Relaxed structures from a DFT study of these cases:
- N on Si's site near the interface of pseudomorphic Si0.75Ge0.25 on Si(001)
- N on Si's site with added H near the interface of pseudomorphic Si0.75Ge0.25 on Si(001)

They can include metastable forms and reference structures, such as a clean host or a free molecule. Learned potentials proposed many of the starting structures, and made any amorphous part.

A periodic cell (Ge30HSi210, charge -1), relaxed in HSE06:
241
Lattice="12.174 0 0 0 12.174 0 0 0 32.9198" pbc="T T T"
Si 7.917 0.598 0.68
Si 11.565 1.856 0.684
Si 3.042 3.032 0.704
Si 6.676 4.289 0.687
Ge 10.344 5.475 0.708
Si 1.834 6.691 0.711
Si 5.473 7.931 0.701
Ge 9.12 9.133 0.712
Ge 0.631 10.308 0.683
Si 4.281 11.566 0.712
Ge 0.015 0.027 2.081
Si 3.663 1.216 2.075
Ge 7.311 2.443 2.078
Si 10.971 3.632 2.101
Si 2.407 4.85 2.056
Si 6.106 6.112 2.05
Si 9.752 7.308 2.119
Si 1.233 8.483 2.109
Si 4.862 9.74 2.086
Si 8.471 10.98 2.084
Ge 4.249 5.499 3.435
Si 7.911 6.71 3.434
Si 1.867 0.611 3.463
Si 5.471 1.796 3.459
Si 9.165 3.029 3.474
Si 0.604 4.277 3.456
Si 11.583 7.894 3.475
Si 3.043 9.14 3.465
Si 6.672 10.354 3.461
Ge 10.307 11.57 3.494
Si 6.089 0.004 4.839
Si 3.61 7.321 4.84
Si 7.296 8.516 4.788
Si 10.975 9.709 4.827
Si 2.469 10.977 4.823
Si 9.72 1.246 4.894
Ge 1.21 2.435 4.867
Ge 4.869 3.626 4.876
Ge 8.533 4.878 4.852
Si 0.005 6.077 4.855
Si 7.887 0.643 6.223
Si 1.822 6.682 6.225
Ge 5.48 7.883 6.204
Ge 9.136 9.078 6.202
Ge 0.621 10.37 6.222
Si 4.262 11.619 6.201
Si 11.534 1.827 6.272
Si 3.03 3.05 6.286
Si 6.708 4.252 6.265
Si 10.384 5.464 6.252
Si -0.001 0.03 7.645
Si 3.656 1.226 7.622
Si 7.303 2.44 7.623
Si 10.958 3.651 7.641
Si 2.428 4.878 7.625
Si 6.079 6.051 7.627
Si 9.722 7.245 7.62
Si 1.208 8.498 7.583
Ge 4.881 9.787 7.6
Ge 8.54 10.977 7.614
Si 1.833 0.632 8.992
Si 5.476 1.856 8.982
Si 9.125 3.03 8.999
Si 0.613 4.267 9.003
Si 4.261 5.443 8.991
Si 7.903 6.646 8.976
Ge 11.554 7.915 9.005
Ge 3.004 9.144 9.002
Si 6.711 10.356 9.003
Si 10.377 11.576 9.027
Ge 6.116 0.028 10.381
Si 9.731 1.212 10.37
Si 1.253 2.454 10.361
Si 4.865 3.645 10.385
Si 8.483 4.842 10.356
Si 0.025 6.075 10.388
Ge 3.658 7.267 10.412
Ge 7.314 8.502 10.379
Si 10.951 9.763 10.415
Si 2.373 10.988 10.376
Ge 11.59 1.796 11.749
Ge 10.317 5.509 11.738
Si 7.952 0.629 11.792
Si 3.043 3.055 11.762
Si 6.685 4.256 11.756
Si 1.807 6.671 11.798
Si 5.498 7.871 11.8
Si 9.135 9.162 11.783
Si 0.605 10.342 11.773
Ge 4.218 11.578 11.766
Si 7.32 2.454 13.13
Si 9.693 7.338 13.145
Si 1.237 8.524 13.128
Si 3.607 1.242 13.151
Ge 10.953 3.659 13.182
Si 2.446 4.863 13.154
Si 6.093 6.06 13.163
Ge 4.877 9.711 13.189
Si 8.527 10.972 13.158
Si 0.008 12.132 13.168
Si 1.825 0.572 14.522
Ge 5.473 1.829 14.53
Si 9.088 3.073 14.544
Si 0.646 4.256 14.528
Si 4.261 5.477 14.531
Si 7.903 6.701 14.531
Ge 11.55 7.947 14.515
Si 10.35 11.556 14.523
Si 3.015 9.104 14.557
Si 6.73 10.358 14.556
Ge 9.713 1.22 15.918
Ge 1.227 2.415 15.926
Si 4.868 3.681 15.926
Si 8.508 4.888 15.913
Ge 0.015 6.071 15.934
Si 3.654 7.293 15.91
Si 7.311 8.522 15.906
Si 10.941 9.773 15.93
Si 2.428 10.941 15.905
Si 6.081 12.151 15.929
Si 7.874 0.594 17.312
Si 11.552 1.828 17.323
Si 3.074 3.053 17.307
Si 6.692 4.272 17.282
Si 10.32 5.463 17.3
Si 1.86 6.702 17.311
Si 5.481 7.917 17.266
Si 9.125 9.129 17.283
Si 0.604 10.36 17.28
Si 4.247 11.554 17.276
Si 3.657 1.21 18.649
Si 6.08 6.094 18.642
Si 9.735 7.305 18.647
Si 1.22 8.534 18.644
Si 4.866 9.733 18.64
Si 7.291 2.441 18.651
Si 10.942 3.653 18.669
Si 2.437 4.869 18.665
Si 8.511 10.945 18.658
Si 12.169 12.171 18.662
Si 1.826 0.612 20.013
Si 5.473 1.825 20.018
Si 9.115 3.039 20.02
Si 0.603 4.264 20.018
Si 4.26 5.483 20.015
Si 7.905 6.694 20.004
Si 11.566 7.916 20
Si 3.045 9.134 20.007
Si 6.685 10.342 20.014
Si 10.339 11.558 20.015
Si 9.733 1.213 21.374
Si 1.204 2.432 21.377
Si 4.857 3.654 21.372
Si 8.516 4.874 21.372
Si 12.169 6.097 21.367
Si 3.646 7.308 21.374
Si 7.296 8.513 21.369
Si 10.957 9.734 21.372
Si 2.437 10.955 21.368
Si 6.087 12.172 21.378
Si 7.91 0.606 22.741
Si 11.552 1.821 22.74
Si 3.033 3.042 22.738
Si 6.684 4.263 22.724
Si 10.353 5.474 22.727
Si 1.821 6.695 22.734
Si 5.472 7.915 22.735
Si 9.123 9.122 22.723
Si 0.61 10.357 22.728
Si 4.255 11.569 22.734
Si 3.639 1.213 24.102
Si 7.275 2.441 24.086
Si 10.943 3.644 24.1
Si 2.423 4.869 24.098
Si 6.081 6.087 24.093
Si 9.736 7.3 24.085
Si 1.21 8.524 24.087
Si 4.861 9.742 24.095
Si 8.502 10.934 24.088
Si 12.156 12.172 24.103
Si 9.085 3.093 25.424
Si 3.034 9.131 25.45
Si 10.339 11.498 25.426
Si 1.808 0.605 25.456
Si 5.468 1.819 25.457
Si 0.597 4.248 25.456
Si 4.256 5.474 25.451
Si 7.908 6.708 25.451
Si 11.564 7.9 25.451
Si 6.678 10.36 25.458
H 11.331 1.746 25.625
Si 10.004 1.307 26.615
Si 6.123 0.02 26.832
Si 1.205 2.429 26.817
Si 4.878 3.653 26.813
Si 8.502 4.886 26.815
Si 0.003 6.078 26.809
Si 3.65 7.304 26.805
Si 7.303 8.534 26.807
Si 10.95 9.714 26.816
Si 2.441 10.961 26.81
Si 8.036 0.653 28.074
Si 11.603 1.843 28.234
Si 3.049 3.045 28.158
Si 6.695 4.254 28.181
Si 10.345 5.47 28.168
Si 1.827 6.697 28.169
Si 5.478 7.911 28.163
Si 9.123 9.136 28.181
Si 0.608 10.354 28.164
Si 4.275 11.574 28.162
Si 3.662 1.225 29.527
Si 7.317 2.399 29.5
Si 2.442 4.87 29.524
Si 6.077 6.083 29.528
Si 9.73 7.298 29.523
Si 1.222 8.529 29.525
Si 4.877 9.742 29.518
Si 8.515 10.999 29.497
Si 10.955 3.663 29.563
Si 0.011 12.169 29.552
Si 1.843 0.606 30.895
Si 5.491 1.829 30.885
Si 9.111 3.039 30.888
Si 0.622 4.275 30.896
Si 4.255 5.482 30.898
Si 7.901 6.695 30.883
Si 11.563 7.909 30.873
Si 3.058 9.128 30.883
Si 6.706 10.358 30.87
Si 10.341 11.568 30.88
Si 1.224 2.438 32.248
Si 8.489 4.864 32.236
Si 0.026 6.106 32.247
Si 7.275 8.522 32.232
Si 10.949 9.736 32.215
Si 2.486 10.96 32.241
Si 6.091 12.172 32.247
Si 9.744 1.219 32.251
Si 4.861 3.649 32.254
Si 3.651 7.308 32.264

A periodic cell (Ge30HSi210, net moment 1 μB), relaxed in HSE06:
241
Lattice="12.174 0 0 0 12.174 0 0 0 32.9198" pbc="T T T"
Si 7.92 0.6 0.686
Si 11.57 1.857 0.691
Si 3.046 3.032 0.707
Si 6.682 4.29 0.69
Ge 10.348 5.477 0.714
Si 1.836 6.689 0.711
Si 5.476 7.933 0.702
Ge 9.124 9.136 0.716
Ge 0.636 10.309 0.689
Si 4.28 11.567 0.715
Ge 0.018 0.027 2.087
Si 3.666 1.217 2.078
Ge 7.314 2.445 2.082
Si 10.974 3.634 2.105
Si 2.412 4.851 2.058
Si 6.11 6.114 2.052
Si 9.755 7.31 2.122
Si 1.236 8.481 2.111
Si 4.864 9.741 2.088
Si 8.475 10.981 2.088
Ge 4.253 5.5 3.437
Si 7.915 6.712 3.437
Si 1.871 0.613 3.466
Si 5.473 1.798 3.462
Si 9.169 3.03 3.477
Si 0.608 4.277 3.458
Si 11.586 7.895 3.477
Si 3.045 9.139 3.467
Si 6.674 10.355 3.463
Ge 10.31 11.571 3.498
Si 6.092 0.005 4.84
Si 3.613 7.322 4.841
Si 7.299 8.517 4.789
Si 10.978 9.71 4.829
Si 2.472 10.978 4.824
Si 9.723 1.247 4.896
Ge 1.213 2.436 4.87
Ge 4.872 3.628 4.877
Ge 8.536 4.88 4.854
Si 0.009 6.078 4.856
Si 7.889 0.644 6.224
Si 1.825 6.683 6.225
Ge 5.483 7.885 6.206
Ge 9.138 9.079 6.204
Ge 0.624 10.371 6.223
Si 4.265 11.62 6.202
Si 11.537 1.827 6.273
Si 3.033 3.051 6.287
Si 6.711 4.253 6.265
Si 10.388 5.465 6.253
Si 0.002 0.031 7.646
Si 3.659 1.227 7.622
Si 7.306 2.441 7.623
Si 10.96 3.652 7.641
Si 2.43 4.879 7.625
Si 6.082 6.052 7.627
Si 9.724 7.246 7.62
Si 1.21 8.499 7.583
Ge 4.884 9.788 7.6
Ge 8.543 10.977 7.614
Si 1.836 0.633 8.991
Si 5.478 1.856 8.982
Si 9.127 3.031 8.998
Si 0.616 4.268 9.003
Si 4.263 5.444 8.99
Si 7.905 6.647 8.975
Ge 11.556 7.916 9.005
Ge 3.007 9.145 9.002
Si 6.713 10.357 9.003
Si 10.379 11.577 9.026
Ge 6.118 0.029 10.379
Si 9.732 1.213 10.369
Si 1.255 2.455 10.36
Si 4.867 3.645 10.383
Si 8.485 4.843 10.355
Si 0.027 6.076 10.386
Ge 3.659 7.268 10.411
Ge 7.316 8.502 10.378
Si 10.953 9.764 10.414
Si 2.375 10.988 10.375
Ge 11.592 1.796 11.746
Ge 10.319 5.51 11.736
Si 7.953 0.63 11.79
Si 3.045 3.056 11.76
Si 6.687 4.256 11.754
Si 1.809 6.672 11.796
Si 5.5 7.872 11.798
Si 9.137 9.162 11.781
Si 0.607 10.342 11.771
Ge 4.22 11.579 11.764
Si 3.608 1.242 13.149
Si 7.321 2.455 13.128
Si 9.695 7.339 13.142
Si 1.238 8.525 13.125
Ge 10.955 3.659 13.178
Si 2.447 4.864 13.151
Si 6.095 6.06 13.16
Ge 4.879 9.711 13.186
Si 8.528 10.972 13.156
Si 0.009 12.132 13.165
Si 1.827 0.572 14.519
Ge 5.475 1.83 14.527
Si 9.09 3.074 14.54
Si 0.648 4.257 14.524
Si 4.262 5.477 14.528
Si 7.904 6.702 14.528
Ge 11.552 7.947 14.511
Si 10.352 11.556 14.519
Si 3.017 9.104 14.554
Si 6.731 10.359 14.553
Ge 9.714 1.221 15.912
Ge 1.228 2.415 15.92
Si 4.869 3.681 15.922
Si 8.509 4.889 15.909
Ge 0.017 6.072 15.929
Si 3.655 7.292 15.907
Si 7.312 8.523 15.903
Si 10.942 9.773 15.926
Si 2.429 10.941 15.901
Si 6.081 12.151 15.926
Si 7.875 0.594 17.306
Si 11.553 1.828 17.316
Si 3.075 3.053 17.301
Si 6.694 4.274 17.278
Si 10.322 5.464 17.294
Si 1.861 6.7 17.308
Si 5.481 7.917 17.262
Si 9.126 9.13 17.278
Si 0.605 10.36 17.275
Si 4.247 11.554 17.273
Si 3.656 1.211 18.644
Si 7.292 2.441 18.644
Si 6.082 6.095 18.638
Si 9.736 7.305 18.641
Si 1.221 8.533 18.639
Si 4.865 9.733 18.636
Si 10.943 3.653 18.662
Si 2.439 4.866 18.661
Si 8.51 10.947 18.652
Si 12.17 12.171 18.655
Si 1.824 0.612 20.007
Si 5.474 1.825 20.011
Si 9.117 3.039 20.012
Si 0.603 4.262 20.012
Si 4.263 5.482 20.011
Si 7.907 6.698 19.999
Si 11.567 7.915 19.994
Si 3.044 9.132 20.003
Si 6.684 10.342 20.008
Si 10.34 11.559 20.008
Si 9.732 1.212 21.368
Si 1.205 2.433 21.374
Si 4.861 3.653 21.367
Si 8.514 4.873 21.363
Si 0 6.095 21.361
Si 3.647 7.306 21.369
Si 7.296 8.517 21.365
Si 10.956 9.734 21.362
Si 2.439 10.957 21.361
Si 6.083 12.172 21.369
Si 7.908 0.605 22.728
Si 11.55 1.821 22.737
Si 3.034 3.045 22.729
Si 6.686 4.266 22.721
Si 10.347 5.485 22.714
Si 1.822 6.694 22.73
Si 5.472 7.914 22.728
Si 9.127 9.123 22.718
Si 0.613 10.344 22.716
Si 4.255 11.569 22.73
Si 3.633 1.217 24.092
Si 7.277 2.435 24.076
Si 10.936 3.661 24.084
Si 2.421 4.865 24.093
Si 6.078 6.087 24.088
Si 9.736 7.302 24.083
Si 1.214 8.522 24.084
Si 4.861 9.74 24.087
Si 8.504 10.941 24.079
Si 12.162 12.156 24.086
Si 5.463 1.827 25.445
Si 9.086 3.086 25.424
Si 4.253 5.477 25.447
Si 7.907 6.703 25.443
Si 11.565 7.902 25.444
Si 3.038 9.131 25.446
Si 6.685 10.346 25.446
Si 10.341 11.506 25.428
Si 1.806 0.608 25.455
Si 0.593 4.25 25.455
H 11.136 1.696 25.773
Si 9.859 1.258 26.723
Si 6.097 0.008 26.8
Si 1.219 2.436 26.828
Si 4.874 3.656 26.807
Si 8.508 4.886 26.816
Si 0.002 6.082 26.81
Si 3.65 7.306 26.804
Si 7.305 8.526 26.806
Si 10.961 9.717 26.816
Si 2.441 10.961 26.806
Si 7.932 0.619 28.151
Si 11.598 1.84 28.229
Si 3.057 3.051 28.168
Si 6.691 4.265 28.173
Si 10.347 5.476 28.169
Si 1.829 6.699 28.168
Si 5.479 7.911 28.161
Si 9.131 9.127 28.172
Si 0.617 10.35 28.167
Si 4.27 11.572 28.168
Si 3.662 1.225 29.53
Si 7.314 2.435 29.522
Si 2.443 4.876 29.527
Si 6.079 6.089 29.53
Si 9.735 7.299 29.529
Si 1.226 8.526 29.528
Si 4.879 9.739 29.518
Si 8.536 10.968 29.519
Si 0.017 12.164 29.548
Si 10.957 3.668 29.558
Si 1.844 0.61 30.899
Si 5.486 1.827 30.894
Si 9.125 3.043 30.899
Si 0.626 4.272 30.897
Si 4.259 5.484 30.9
Si 7.904 6.697 30.884
Si 11.568 7.909 30.876
Si 3.06 9.127 30.886
Si 6.7 10.358 30.877
Si 10.356 11.572 30.891
Si 8.495 4.87 32.241
Si 0.027 6.104 32.249
Si 7.281 8.522 32.236
Si 10.957 9.733 32.222
Si 2.486 10.96 32.242
Si 6.095 -0.001 32.254
Si 9.748 1.22 32.26
Si 1.227 2.439 32.254
Si 4.865 3.654 32.258
Si 3.655 7.309 32.267
